Relaxed crystal structures

Eu2(CN2)Cl2 (C2/m), relaxed in r2SCAN:
{"group": "C2/m", "cell": {"a": 9.622, "b": 4.191, "c": 7.196, "beta": 98.31}, "sites": [["Eu", "4i", 0.3184, 0, 0.23], ["C", "2a", 0, 0, 0], ["N", "4i", 0.1159, 0, 0.9468], ["Cl", "4i", 0.3714, 0, 0.6499]]}

Ge2(CN2)N2 (Pc), relaxed in r2SCAN:
{"group": "Pc", "cell": {"a": 6.957, "b": 5.731, "c": 5.12, "beta": 100.69}, "sites": [["Ge", "2a", 0.391, 0.8434, 0.281], ["Ge", "2a", 0.6019, 0.6572, 0.8341], ["N", "2a", 0.4397, 0.8733, 0.6412], ["N", "2a", 0.5503, 0.6257, 0.1689], ["N", "2a", 0.1382, 0.7623, 0.1742], ["N", "2a", 0.8532, 0.7331, 0.8228], ["C", "2a", -0.0038, 0.7486, 0]]}

Hf2(CN2)N2 (P21/c), no spin, relaxed in r2SCAN:
{"group": "P2_1/c", "cell": {"a": 6.84, "b": 5.222, "c": 5.487, "beta": 123.33}, "sites": [["Hf", "4e", 0.3403, 0.0387, 0.1372], ["N", "4e", 0.4479, 0.7529, 0.4586], ["N", "4e", 0.0722, 0.3007, 0.1391], ["C", "2c", 0, 0.5, 0]]}

Mg2(CN2)Cl2 (C2/m), no spin, relaxed in r2SCAN:
{"group": "C2/m", "cell": {"a": 9.674, "b": 3.459, "c": 6.227, "beta": 91.49}, "sites": [["Mg", "4i", 0.2845, 0, 0.2196], ["C", "2a", 0, 0, 0], ["N", "4i", 0.1194, 0, 0.9373], ["Cl", "4i", 0.3673, 0, 0.6236]]}

Cd2(CN2)Cl2 (C2/m), relaxed in r2SCAN:
{"group": "C2/m", "cell": {"a": 9.745, "b": 3.727, "c": 6.54, "beta": 93.82}, "sites": [["Cd", "4i", 0.3015, 0, 0.2293], ["C", "2a", 0, 0, 0], ["N", "4i", 0.1159, 0, 0.9368], ["Cl", "4i", 0.3701, 0, 0.634]]}

Cd2(CN2)Br2 (C2/m), relaxed in r2SCAN:
{"group": "C2/m", "cell": {"a": 8.723, "b": 3.793, "c": 8.79, "beta": 95.18}, "sites": [["Cd", "4i", 0.3021, 0, 0.1809], ["C", "2a", 0, 0, 0], ["N", "4i", 0.1253, 0, 0.9478], ["Br", "4i", 0.374, 0, 0.6758]]}
